Relaxed structures from a DFT study of Hf on Ge's site at the 30° Shockley partial in Ge (Fd-3m)

They can include metastable forms and reference structures, such as a clean host or a free molecule. Learned potentials proposed many of the starting structures, and made any amorphous part.

The defect in the perfect supercell (Ge575Hf, charge +2), relaxed in r2SCAN:
576
Lattice="20.8635 -19.6703 0 20.8635 19.6703 0 0 0 16.0607" pbc="T T T"
Ge 20.863 -17.208 0
Ge 23.181 -16.391 0
Ge 16.226 -13.933 -0.001
Ge 23.176 -13.932 0
Ge 18.543 -13.114 0
Ge 25.494 -13.113 0.003
Ge 11.591 -10.655 -0.001
Ge 18.542 -10.654 -0.001
Ge 25.484 -10.655 0.001
Ge 13.908 -9.837 0
Ge 20.859 -9.833 0
Ge 27.798 -9.82 0.023
Ge 13.909 -7.375 -0.001
Ge 20.857 -7.374 0
Ge 27.792 -7.363 0.005
Ge 9.274 -6.559 0
Ge 16.225 -6.557 -0.001
Ge 23.173 -6.553 0.002
Ge 30.102 -6.542 0.006
Ge 9.274 -4.098 0
Ge 16.227 -4.096 0
Ge 23.177 -4.095 0
Ge 30.137 -4.08 0.008
Ge 4.64 -3.278 0.001
Ge 11.591 -3.28 0
Ge 18.543 -3.277 0
Ge 25.494 -3.276 0.001
Ge 4.637 -0.818 0.001
Ge 11.591 -0.819 0.001
Ge 18.546 -0.817 0
Ge 25.497 -0.817 0
Ge 39.413 -0.812 0
Ge 0.004 0.004 0
Ge 6.955 -0.001 0.001
Ge 13.909 -0.004 0.001
Ge 20.863 0.001 0
Ge 27.815 0 0
Ge 6.952 2.459 0.001
Ge 13.911 2.458 0.003
Ge 20.866 2.46 0
Ge 27.816 2.458 0
Ge 34.772 2.456 -0.001
Ge 9.272 3.274 0.001
Ge 16.228 3.276 -0.002
Ge 23.183 3.28 0
Ge 30.135 3.271 0
Ge 37.09 3.273 0
Ge 9.264 5.738 0.006
Ge 16.239 5.74 0.002
Ge 23.184 5.738 0
Ge 30.137 5.734 -0.001
Ge 18.554 6.561 -0.001
Ge 25.501 6.558 0
Ge 32.453 6.552 0
Ge 11.582 9.002 0.015
Ge 25.502 9.016 0
Ge 20.872 9.843 -0.001
Ge 27.82 9.834 0
Ge 27.82 12.293 0
Ge 16.25 13.133 0.021
Ge 23.187 13.118 -0.001
Ge 23.185 15.576 0
Ge 18.554 16.401 0.001
Ge 13.955 9.834 0.076
Ge 19.704 -16.39 2.008
Ge 19.702 -13.931 2.008
Ge 26.653 -13.933 2.009
Ge 15.067 -13.116 2.007
Ge 22.019 -13.111 2.009
Ge 15.067 -10.654 2.007
Ge 22.017 -10.653 2.008
Ge 28.975 -10.653 2.013
Ge 10.432 -9.838 2.007
Ge 17.384 -9.835 2.007
Ge 24.333 -9.831 2.012
Ge 31.287 -9.812 2.017
Ge 10.433 -7.377 2.007
Ge 17.384 -7.374 2.007
Ge 24.328 -7.373 2.011
Ge 31.299 -7.351 1.999
Ge 12.749 -6.558 2.007
Ge 19.7 -6.554 2.008
Ge 26.643 -6.55 2.016
Ge 33.622 -6.54 2.03
Ge 5.798 -4.098 2.008
Ge 12.75 -4.097 2.007
Ge 19.702 -4.095 2.007
Ge 26.653 -4.093 2.009
Ge 33.605 -4.078 2.008
Ge 8.115 -3.28 2.008
Ge 15.067 -3.279 2.007
Ge 22.019 -3.276 2.008
Ge 28.969 -3.272 2.012
Ge 35.931 -3.277 2.004
Ge 1.161 -0.816 2.008
Ge 8.114 -0.82 2.009
Ge 15.069 -0.818 2.008
Ge 22.021 -0.817 2.008
Ge 28.974 -0.815 2.009
Ge 35.933 -0.817 2.009
Ge 3.478 0.001 2.009
Ge 10.431 -0.003 2.008
Ge 17.385 0.001 2.007
Ge 24.338 0.002 2.008
Ge 31.297 -0.018 2.001
Ge 38.25 0.002 2.007
Ge 31.298 2.45 2.002
Ge 3.476 2.459 2.008
Ge 10.43 2.458 2.01
Ge 17.39 2.462 2.007
Ge 24.341 2.46 2.008
Ge 38.25 2.461 2.009
Ge 5.793 3.278 2.009
Ge 12.748 3.275 2.007
Ge 19.707 3.28 2.007
Ge 26.658 3.278 2.008
Ge 33.613 3.272 2.007
Ge 12.749 5.739 2.016
Ge 19.71 5.739 2.008
Ge 26.659 5.736 2.007
Ge 33.614 5.736 2.006
Ge 15.069 6.539 2.008
Ge 8.107 6.558 2.013
Ge 22.027 6.56 2.007
Ge 28.977 6.553 2.007
Ge 22.027 9.018 2.006
Ge 28.979 9.013 2.007
Ge 24.344 9.838 2.007
Ge 17.416 9.853 2.008
Ge 17.405 12.311 2.021
Ge 24.344 12.296 2.007
Ge 19.721 13.122 2.011
Ge 26.662 13.113 2.007
Ge 19.711 15.58 2.008
Ge 22.028 16.396 2.009
Ge 15.113 9 2.079
Ge 20.863 -17.209 4.015
Ge 23.181 -16.39 4.016
Ge 16.227 -13.931 4.016
Ge 23.179 -13.932 4.015
Ge 18.544 -13.111 4.015
Ge 25.496 -13.111 4.016
Ge 11.592 -10.655 4.014
Ge 18.543 -10.652 4.015
Ge 25.496 -10.653 4.015
Ge 13.908 -9.836 4.015
Ge 20.86 -9.832 4.016
Ge 27.812 -9.828 4.018
Ge 13.909 -7.375 4.014
Ge 20.857 -7.373 4.016
Ge 27.815 -7.369 4.015
Ge 9.274 -6.559 4.015
Ge 16.225 -6.556 4.015
Ge 23.174 -6.553 4.018
Ge 30.133 -6.549 4.013
Ge 9.274 -4.099 4.015
Ge 16.226 -4.095 4.015
Ge 23.177 -4.095 4.016
Ge 30.134 -4.089 4.016
Ge 37.093 -4.085 4.014
Ge 4.64 -3.278 4.016
Ge 11.591 -3.28 4.015
Ge 18.543 -3.276 4.015
Ge 25.494 -3.275 4.016
Ge 32.45 -3.27 4.019
Ge 4.637 -0.819 4.016
Ge 11.591 -0.819 4.016
Ge 18.546 -0.816 4.014
Ge 25.497 -0.817 4.015
Ge 32.453 -0.813 4.018
Ge 39.411 -0.814 4.015
Ge 0.002 0.004 4.015
Ge 6.954 -0.001 4.016
Ge 13.908 -0.001 4.015
Ge 20.863 0.002 4.015
Ge 27.814 0.003 4.017
Ge 34.772 0.002 4.015
Ge 6.952 2.458 4.016
Ge 13.91 2.461 4.016
Ge 20.865 2.461 4.015
Ge 27.817 2.46 4.015
Ge 34.773 2.461 4.016
Ge 9.27 3.277 4.017
Ge 16.227 3.276 4.015
Ge 23.183 3.28 4.015
Ge 30.136 3.271 4.012
Ge 37.09 3.28 4.015
Ge 9.269 5.736 4.018
Ge 16.236 5.737 4.021
Ge 23.185 5.738 4.015
Ge 30.139 5.733 4.012
Ge 11.585 6.559 4.019
Ge 18.552 6.559 4.015
Ge 25.502 6.558 4.015
Ge 32.454 6.554 4.015
Ge 11.585 9.018 4.018
Ge 18.557 9.018 4.021
Ge 25.502 9.015 4.014
Ge 20.873 9.841 4.016
Ge 27.82 9.832 4.015
Ge 13.895 9.854 4.035
Ge 13.918 12.311 4.027
Ge 20.875 12.299 4.018
Ge 27.822 12.292 4.015
Ge 16.235 13.126 4.02
Ge 23.192 13.118 4.017
Ge 23.186 15.576 4.016
Ge 18.549 16.398 4.015
Ge 19.704 -16.389 6.022
Ge 19.703 -13.93 6.022
Ge 26.655 -13.933 6.022
Ge 15.067 -13.112 6.022
Ge 22.02 -13.11 6.022
Ge 15.068 -10.653 6.022
Ge 22.02 -10.652 6.022
Ge 28.972 -10.652 6.022
Ge 10.433 -9.838 6.023
Ge 17.384 -9.832 6.022
Ge 24.338 -9.83 6.022
Ge 31.286 -9.824 6.023
Ge 10.433 -7.377 6.023
Ge 17.383 -7.374 6.022
Ge 24.337 -7.372 6.022
Ge 31.292 -7.365 6.022
Ge 12.749 -6.558 6.022
Ge 19.698 -6.553 6.022
Ge 26.655 -6.551 6.023
Ge 33.609 -6.545 6.022
Ge 5.799 -4.098 6.023
Ge 12.75 -4.097 6.023
Ge 19.702 -4.094 6.022
Ge 26.655 -4.093 6.023
Ge 33.614 -4.087 6.023
Ge 8.115 -3.28 6.022
Ge 15.067 -3.278 6.023
Ge 22.018 -3.274 6.023
Ge 28.972 -3.275 6.023
Ge 35.933 -3.273 6.023
Ge 1.161 -0.816 6.022
Ge 8.114 -0.82 6.023
Ge 15.068 -0.817 6.023
Ge 22.021 -0.817 6.023
Ge 28.975 -0.815 6.023
Ge 35.932 -0.814 6.023
Ge 3.478 0.002 6.023
Ge 10.431 -0.002 6.023
Ge 17.385 0 6.022
Ge 24.339 0.003 6.023
Ge 31.291 0.005 6.023
Ge 38.251 0.003 6.023
Ge 3.476 2.46 6.022
Ge 10.431 2.458 6.023
Ge 17.39 2.461 6.022
Ge 24.341 2.46 6.022
Ge 31.295 2.462 6.023
Ge 38.251 2.462 6.022
Ge 5.793 3.279 6.023
Ge 12.748 3.278 6.023
Ge 19.707 3.28 6.023
Ge 26.658 3.28 6.023
Ge 33.613 3.279 6.023
Ge 12.75 5.738 6.023
Ge 19.711 5.739 6.022
Ge 26.66 5.738 6.023
Ge 33.614 5.738 6.023
Ge 28.979 6.549 6.023
Ge 8.108 6.559 6.023
Ge 15.066 6.557 6.022
Ge 22.027 6.56 6.023
Ge 15.079 9.016 6.022
Ge 22.029 9.017 6.022
Ge 28.98 9.011 6.023
Ge 17.392 9.846 6.022
Ge 24.346 9.838 6.023
Ge 17.397 12.305 6.022
Ge 24.349 12.296 6.022
Ge 19.715 13.122 6.023
Ge 26.665 13.113 6.023
Ge 19.709 15.58 6.022
Ge 22.027 16.396 6.023
Ge 20.863 -17.208 8.03
Ge 23.181 -16.389 8.03
Ge 16.228 -13.931 8.029
Ge 23.179 -13.931 8.029
Ge 18.544 -13.11 8.029
Ge 25.496 -13.11 8.029
Ge 11.592 -10.655 8.031
Ge 18.544 -10.652 8.029
Ge 25.496 -10.652 8.029
Ge 13.908 -9.836 8.03
Ge 20.86 -9.831 8.028
Ge 27.812 -9.827 8.027
Ge 13.908 -7.375 8.03
Ge 20.858 -7.372 8.028
Ge 27.815 -7.369 8.03
Ge 9.275 -6.559 8.031
Ge 16.225 -6.555 8.03
Ge 23.174 -6.552 8.027
Ge 30.133 -6.549 8.033
Ge 9.274 -4.098 8.03
Ge 16.226 -4.095 8.03
Ge 23.177 -4.094 8.029
Ge 30.134 -4.089 8.03
Ge 37.093 -4.084 8.031
Ge 4.641 -3.277 8.03
Ge 11.591 -3.28 8.03
Ge 18.543 -3.275 8.03
Ge 25.494 -3.274 8.029
Ge 32.451 -3.27 8.027
Ge 4.638 -0.818 8.03
Ge 11.591 -0.819 8.03
Ge 18.546 -0.816 8.03
Ge 25.497 -0.817 8.03
Ge 32.453 -0.813 8.028
Ge 39.411 -0.814 8.03
Ge 0.002 0.004 8.03
Ge 6.955 -0.001 8.03
Ge 13.908 0 8.031
Ge 20.863 0.003 8.03
Ge 27.814 0.003 8.03
Ge 34.772 0.002 8.03
Ge 6.953 2.459 8.03
Ge 13.91 2.461 8.029
Ge 20.866 2.461 8.03
Ge 27.817 2.461 8.03
Ge 34.774 2.461 8.029
Ge 9.27 3.277 8.029
Ge 16.228 3.276 8.03
Ge 23.183 3.281 8.031
Ge 30.137 3.271 8.034
Ge 37.091 3.281 8.029
Ge 9.269 5.737 8.028
Ge 16.236 5.737 8.023
Ge 23.185 5.739 8.03
Ge 30.139 5.733 8.034
Ge 11.585 6.56 8.026
Ge 18.552 6.56 8.03
Ge 25.502 6.558 8.031
Ge 32.455 6.554 8.03
Ge 11.585 9.019 8.027
Ge 18.557 9.018 8.023
Ge 25.502 9.016 8.031
Ge 20.874 9.842 8.03
Ge 27.821 9.832 8.031
Ge 13.895 9.854 8.011
Ge 13.918 12.312 8.018
Ge 20.875 12.3 8.027
Ge 27.822 12.293 8.03
Ge 16.235 13.127 8.024
Ge 23.191 13.118 8.029
Ge 23.186 15.576 8.03
Ge 18.549 16.398 8.03
Ge 19.705 -16.389 10.037
Ge 19.703 -13.931 10.037
Ge 26.654 -13.932 10.036
Ge 15.068 -13.115 10.037
Ge 22.02 -13.11 10.037
Ge 15.068 -10.654 10.038
Ge 22.017 -10.652 10.036
Ge 28.975 -10.652 10.032
Ge 10.432 -9.838 10.038
Ge 17.385 -9.834 10.037
Ge 24.333 -9.83 10.033
Ge 31.287 -9.811 10.028
Ge 10.433 -7.376 10.039
Ge 17.384 -7.374 10.037
Ge 24.329 -7.372 10.034
Ge 31.299 -7.351 10.046
Ge 12.749 -6.558 10.038
Ge 19.7 -6.554 10.036
Ge 26.644 -6.549 10.03
Ge 33.622 -6.539 10.015
Ge 5.798 -4.097 10.037
Ge 12.75 -4.097 10.038
Ge 19.702 -4.094 10.037
Ge 26.653 -4.091 10.036
Ge 33.605 -4.077 10.039
Ge 8.115 -3.28 10.038
Ge 15.067 -3.279 10.038
Ge 22.019 -3.275 10.037
Ge 28.97 -3.271 10.034
Ge 35.931 -3.277 10.041
Ge 1.161 -0.815 10.037
Ge 8.114 -0.819 10.037
Ge 15.069 -0.818 10.037
Ge 22.022 -0.817 10.037
Ge 28.974 -0.815 10.037
Ge 35.934 -0.817 10.036
Ge 3.479 0.002 10.037
Ge 10.431 -0.002 10.038
Ge 17.386 0.001 10.038
Ge 24.339 0.002 10.038
Ge 31.298 -0.018 10.046
Ge 38.251 0.003 10.038
Ge 3.476 2.461 10.037
Ge 10.431 2.459 10.036
Ge 17.39 2.462 10.037
Ge 24.341 2.46 10.038
Ge 31.299 2.45 10.044
Ge 38.251 2.462 10.036
Ge 5.794 3.279 10.037
Ge 12.748 3.275 10.038
Ge 19.707 3.281 10.038
Ge 26.658 3.279 10.039
Ge 33.613 3.273 10.038
Ge 12.749 5.739 10.029
Ge 19.711 5.739 10.037
Ge 26.66 5.737 10.038
Ge 33.614 5.736 10.039
Ge 15.07 6.54 10.037
Ge 8.108 6.559 10.032
Ge 22.028 6.561 10.038
Ge 28.977 6.553 10.039
Ge 15.114 9 9.965
Ge 22.027 9.019 10.038
Ge 28.979 9.014 10.039
Ge 24.345 9.839 10.039
Ge 17.417 9.854 10.037
Ge 17.405 12.311 10.024
Ge 24.345 12.297 10.038
Ge 19.721 13.123 10.034
Ge 26.663 13.113 10.038
Ge 19.711 15.581 10.037
Ge 22.029 16.397 10.037
Ge 20.864 -17.208 12.045
Ge 23.182 -16.39 12.045
Ge 16.226 -13.933 12.045
Ge 23.177 -13.931 12.044
Ge 18.543 -13.114 12.045
Ge 25.495 -13.112 12.043
Ge 11.592 -10.655 12.046
Ge 18.542 -10.653 12.045
Ge 25.485 -10.654 12.043
Ge 13.908 -9.837 12.045
Ge 20.859 -9.832 12.044
Ge 27.798 -9.82 12.023
Ge 13.909 -7.375 12.045
Ge 20.858 -7.373 12.044
Ge 27.793 -7.362 12.041
Ge 9.274 -6.558 12.046
Ge 16.225 -6.556 12.045
Ge 23.174 -6.552 12.043
Ge 30.102 -6.541 12.039
Ge 9.274 -4.098 12.046
Ge 16.227 -4.096 12.045
Ge 23.178 -4.094 12.045
Ge 30.137 -4.079 12.038
Ge 4.64 -3.277 12.045
Ge 11.591 -3.28 12.046
Ge 18.543 -3.276 12.045
Ge 25.495 -3.275 12.045
Ge 4.638 -0.817 12.045
Ge 11.591 -0.819 12.045
Ge 18.546 -0.816 12.045
Ge 25.497 -0.817 12.045
Ge 39.413 -0.812 12.045
Ge 0.004 0.005 12.045
Ge 6.956 -0.001 12.045
Ge 13.909 -0.004 12.045
Ge 20.863 0.002 12.046
Ge 27.816 0 12.046
Ge 34.77 -0.013 12.047
Ge 6.952 2.46 12.044
Ge 13.912 2.458 12.043
Ge 20.866 2.461 12.045
Ge 27.816 2.459 12.046
Ge 34.772 2.457 12.046
Ge 9.272 3.274 12.044
Ge 16.228 3.276 12.046
Ge 23.183 3.28 12.046
Ge 30.135 3.271 12.047
Ge 37.09 3.274 12.045
Ge 9.265 5.739 12.039
Ge 16.239 5.74 12.042
Ge 23.185 5.739 12.045
Ge 30.137 5.734 12.046
Ge 11.592 6.534 12.05
Ge 18.554 6.561 12.046
Ge 25.502 6.558 12.046
Ge 32.454 6.553 12.045
Ge 11.582 9.003 12.03
Ge 18.555 9.02 12.048
Ge 25.502 9.017 12.045
Ge 13.955 9.835 11.968
Ge 20.872 9.844 12.047
Ge 27.82 9.834 12.046
Ge 20.868 12.302 12.046
Ge 27.82 12.294 12.046
Ge 16.25 13.133 12.024
Ge 23.187 13.119 12.046
Ge 23.186 15.577 12.045
Ge 18.555 16.402 12.044
Ge 37.099 -4.075 12.053
Ge 32.48 -3.331 12.096
Ge 32.461 -0.843 12.058
Ge 13.894 12.476 12.081
Ge 19.701 -16.396 14.053
Ge 19.699 -13.934 14.053
Ge 26.645 -13.935 14.053
Ge 15.067 -13.117 14.053
Ge 22.018 -13.114 14.053
Ge 15.067 -10.654 14.053
Ge 22.015 -10.654 14.052
Ge 28.888 -10.673 14.053
Ge 10.432 -9.838 14.053
Ge 17.384 -9.835 14.053
Ge 24.332 -9.831 14.053
Ge 31.201 -9.839 14.053
Ge 10.433 -7.376 14.053
Ge 17.384 -7.374 14.052
Ge 24.328 -7.372 14.053
Ge 31.328 -7.196 14.052
Ge 12.749 -6.558 14.053
Ge 19.7 -6.554 14.053
Ge 26.643 -6.549 14.054
Ge 33.613 -4.339 14.054
Ge 5.797 -4.097 14.053
Ge 12.75 -4.097 14.053
Ge 19.702 -4.095 14.053
Ge 26.655 -4.089 14.053
Ge 8.115 -3.28 14.053
Ge 15.067 -3.279 14.053
Ge 22.019 -3.276 14.053
Ge 28.975 -3.28 14.054
Ge 35.873 -3.327 14.053
Ge 1.161 -0.815 14.053
Ge 8.113 -0.82 14.053
Ge 15.069 -0.818 14.053
Ge 22.022 -0.817 14.053
Ge 28.973 -0.82 14.053
Ge 35.919 -0.839 14.053
Ge 3.479 0 14.053
Ge 10.431 -0.005 14.053
Ge 17.386 0 14.053
Ge 24.339 0.001 14.053
Ge 31.295 -0.016 14.054
Ge 38.242 -0.015 14.053
Ge 3.474 2.46 14.053
Ge 10.429 2.457 14.053
Ge 17.391 2.461 14.053
Ge 24.341 2.46 14.053
Ge 31.296 2.454 14.054
Ge 38.244 2.454 14.053
Ge 5.794 3.274 14.053
Ge 12.749 3.261 14.053
Ge 19.708 3.28 14.053
Ge 26.658 3.279 14.054
Ge 33.612 3.271 14.053
Ge 12.751 5.722 14.053
Ge 19.711 5.738 14.053
Ge 26.659 5.737 14.053
Ge 33.613 5.737 14.053
Ge 8.108 6.537 14.053
Ge 15.064 6.535 14.053
Ge 22.028 6.56 14.053
Ge 28.977 6.553 14.054
Ge 15.089 9.004 14.053
Ge 22.028 9.018 14.053
Ge 28.979 9.014 14.053
Ge 24.345 9.838 14.053
Ge 17.401 9.86 14.053
Hf 12.745 11.199 14.053
Ge 17.382 12.321 14.052
Ge 24.344 12.297 14.053
Ge 19.707 13.122 14.053
Ge 26.662 13.114 14.054
Ge 19.709 15.582 14.052
Ge 22.028 16.396 14.053
Ge 32.479 -3.331 16.012
Ge 32.461 -0.844 16.049
Ge 13.894 12.477 16.024
Ge 37.098 -4.076 16.052
Ge 34.77 -0.014 16.059
Ge 11.592 6.533 16.056
Ge 18.554 9.019 16.056
Ge 20.868 12.301 16.059
